Relaxed structures from a DFT study of Al on In's site in In2O3 (Ia-3); on the In site with 6 O at a mean 2.19 Å

They can include metastable forms, forms that only their symmetry keeps from distorting, and reference structures, such as a clean host or a free molecule. Many lattices were held, and may come from another functional. Learned potentials proposed many of the starting structures, and made any amorphous part.

A supercell with the defect (1 Al, 63 In and 96 O atoms, charge +1, net moment 1 μB), relaxed in HSE06:
160
Lattice="0 -10.157 -10.157 0 -10.157 10.157 -10.157 0 10.157" pbc="T T T"
In -2.201 -10.148 -7.626
O -0.972 -11.575 -6.429
O -1.418 -8.814 -6.049
In -2.534 -12.35 -5.083
In -5.078 -10.156 -5.076
O -1.443 -13.905 -4.099
O -3.66 -8.812 -4.105
O -4.107 -11.581 -3.741
O -1.337 -11.129 -3.66
O -0.957 -6.499 -3.728
In 0 -12.696 -2.876
In -2.224 -15.262 -2.538
In -2.883 -10.159 -2.54
In -2.186 -5.073 -2.538
In -0.01 -17.765 -2.197
In -5.07 -12.707 -2.204
O -3.737 -14.272 -1.427
O -6.435 -11.174 -1.422
O -1.347 -9.183 -1.42
O -0.978 -13.819 -1.343
O -4.112 -8.742 -1.34
O -0.956 -3.661 -1.346
O -1.411 -16.572 -0.964
O -3.665 -11.509 -0.976
O -1.381 -6.421 -0.971
In -5.037 -15.259 -0.012
In -2.533 -13.04 0
In -7.617 -12.375 -0.009
In -5.082 -10.168 -0.001
In -0.007 -10.165 0.002
In -2.536 -7.961 0
In -2.539 -2.861 -0.009
O -3.647 -16.568 0.992
O -1.428 -11.497 0.972
O -6.508 -8.821 0.968
O -3.648 -6.415 0.968
O -1.433 -1.337 0.961
O -0.976 -18.888 1.341
O -4.105 -13.813 1.34
O -6.059 -11.59 1.338
O -4.098 -3.645 1.338
O -1.339 -14.264 1.426
O -8.821 -11.134 1.413
O -3.744 -9.184 1.42
O -0.977 -8.736 1.356
O -6.413 -6.052 1.42
O -1.336 -4.102 1.414
In 0 -12.696 2.194
In -5.078 -7.618 2.193
In 0 -2.539 2.193
In -7.283 -10.159 2.536
In -2.205 -10.154 2.542
In -2.874 -5.075 2.537
In -2.874 -15.224 2.552
In -5.08 -12.691 2.884
In -10.143 -7.623 2.893
In -0.014 -7.613 2.893
In -5.077 -2.545 2.884
O -6.42 -14.273 3.645
O -3.737 -0.963 3.645
O -4.105 -16.657 3.737
O -1.334 -16.21 3.662
O -9.186 -13.817 3.728
O -0.974 -11.576 3.73
O -3.746 -11.108 3.673
O -8.804 -9.181 3.668
O -6.054 -8.729 3.75
O -4.104 -6.506 3.749
O -1.353 -6.054 3.668
O -6.411 -4.127 3.674
O -3.661 -13.888 4.108
O -6.503 -11.492 4.115
O -1.457 -8.818 4.138
O -8.7 -6.416 4.139
O -3.654 -3.744 4.116
In -2.535 -17.432 5.085
In -5.079 -15.237 5.082
In 0 -15.236 5.072
In -7.623 -13.043 5.074
In -2.538 -12.353 5.063
In -10.145 -10.162 5.077
In 0 -10.157 5.07
In -5.104 -10.137 5.1
In -7.591 -7.951 5.108
In -2.566 -7.283 5.107
In -5.052 -5.098 5.101
In -0.01 -5.075 5.077
In -7.618 -2.883 5.063
O -1.417 -13.885 6.046
O -6.497 -16.581 6.051
O -8.714 -11.487 6.058
O -3.776 -8.737 6.159
O -6.38 -6.499 6.16
O -6.05 -13.811 6.415
O -4.116 -11.566 6.41
O -9.156 -8.734 6.423
O -1 -6.502 6.423
O -6.041 -3.669 6.41
O -6.43 -19.349 6.509
O -3.727 -16.2 6.508
O -8.82 -14.264 6.497
O -1.348 -11.121 6.487
O -8.809 -4.115 6.488
O -6.332 -9.061 6.601
O -3.824 -6.174 6.601
Al -5.077 -7.619 7.174
In -5.078 -17.774 7.277
In 0 -12.696 7.265
In -7.274 -15.233 7.616
In -2.89 -10.155 7.559
In -7.933 -10.13 7.618
In -7.268 -5.08 7.559
In -5.087 -12.684 7.953
In -10.146 -7.627 7.96
O -8.81 -16.208 8.736
O -3.722 -14.219 8.735
O -6.42 -11.12 8.73
O -1.449 -9.161 8.734
O -4.323 -8.452 8.746
O -5.833 -6.785 8.746
O -8.707 -6.074 8.733
O -6.046 -16.65 8.816
O -9.179 -11.573 8.814
O -9.2 -1.417 8.811
O -8.776 -18.971 9.187
O -6.493 -13.884 9.181
O -3.664 -11.402 9.159
O -8.747 -8.821 9.193
O -6.494 -3.834 9.159
In -5.119 -10.133 10.145
In -7.622 -17.431 10.157
In -10.148 -15.226 10.159
In -5.076 -15.227 10.156
In -7.623 -12.353 10.157
In -0.019 -10.156 10.156
In -2.544 -7.922 10.163
In -7.614 -7.314 10.163
In -10.136 -5.079 10.156
O -8.728 -13.895 11.129
O -6.51 -8.824 11.15
O -8.723 -3.741 11.118
O -9.18 -16.657 11.513
O -6.052 -11.58 11.497
O -3.74 -9.174 11.513
O -9.181 -6.504 11.498
O -6.417 -6.061 11.512
O -8.818 -11.129 11.583
In -5.078 -7.618 12.358
In -7.952 -15.238 12.698
In -7.283 -10.168 12.709
In -7.956 -5.087 12.687
O -8.824 -9.182 13.819
O -9.183 -13.816 13.888
O -6.052 -8.735 13.894
O -6.496 -11.504 14.265
O -8.739 -6.421 14.264
In -7.623 -7.96 15.243
O -8.74 -11.507 16.203
O -9.199 -8.736 16.586
In -7.972 -10.163 17.776
